Relaxed crystal structures

Cs3CoO3(O2) (C2/m), relaxed in r2SCAN+U:
{"group": "C2/m", "cell": {"a": 12.408, "b": 6.12, "c": 10.656, "beta": 92.78}, "sites": [["Cs", "4i", 0.7237, 0, 0.1155], ["Cs", "4i", 0.4221, 0, 0.2344], ["Cs", "4i", 0.1383, 0, 0.4355], ["Co", "4i", 0.0407, 0, 0.1127], ["O", "4i", 0.1794, 0, 0.1509], ["O", "4i", 0.9589, 0, 0.2413], ["O", "4g", 0, 0.2235, 0], ["O", "4i", 0.6511, 0, 0.375], ["O", "4i", 0.6189, 0, 0.4921]]}

Cs3CoO3(O2) (Immm), relaxed in r2SCAN+U:
{"group": "Immm", "cell": {"a": 9.647, "b": 11.679, "c": 7.579}, "sites": [["Cs", "8k", 0.25, 0.25, 0.25], ["Cs", "2b", 0, 0.5, 0.5], ["Cs", "2c", 0.5, 0.5, 0], ["Co", "4e", 0.1291, 0, 0], ["O", "8m", 0.2291, 0, 0.1959], ["O", "4g", 0, 0.1243, 0], ["O", "8n", 0.0656, 0.3923, 0]]}

Cs3CoO3(O2) (C2/m), relaxed in r2SCAN+U:
{"group": "C2/m", "cell": {"a": 12.102, "b": 6.843, "c": 9.855, "beta": 90.02}, "sites": [["Cs", "4i", 0.7282, 0, 0.1282], ["Cs", "4i", 0.425, 0, 0.2443], ["Cs", "4i", 0.1488, 0, 0.4596], ["Co", "4i", 0.0405, 0, 0.1204], ["O", "4i", 0.1824, 0, 0.1546], ["O", "4i", 0.9536, 0, 0.2611], ["O", "4g", 0, 0.2011, 0], ["O", "8j", 0.6174, 0.0965, 0.4317]]}

Cs3CoO3(O2) (P-1), relaxed in r2SCAN+U:
{"group": "P-1", "cell": {"a": 6.963, "b": 6.152, "c": 10.619, "alpha": 91.43, "beta": 93.43, "gamma": 62.32}, "sites": [["Cs", "2i", 0.4521, 0.287, 0.1166], ["Cs", "2i", 0.849, 0.5892, 0.2352], ["Cs", "2i", 0.2753, 0.905, 0.4386], ["Co", "2i", 0.0829, 0.9679, 0.1132], ["O", "2i", 0.3614, 0.8443, 0.1523], ["O", "2i", 0.9194, 0.0479, 0.2421], ["O", "2i", -0.0183, 0.2312, -0.0008], ["O", "2i", 0.2354, 0.4359, 0.4928], ["O", "2i", 0.3125, 0.3846, 0.3784]]}
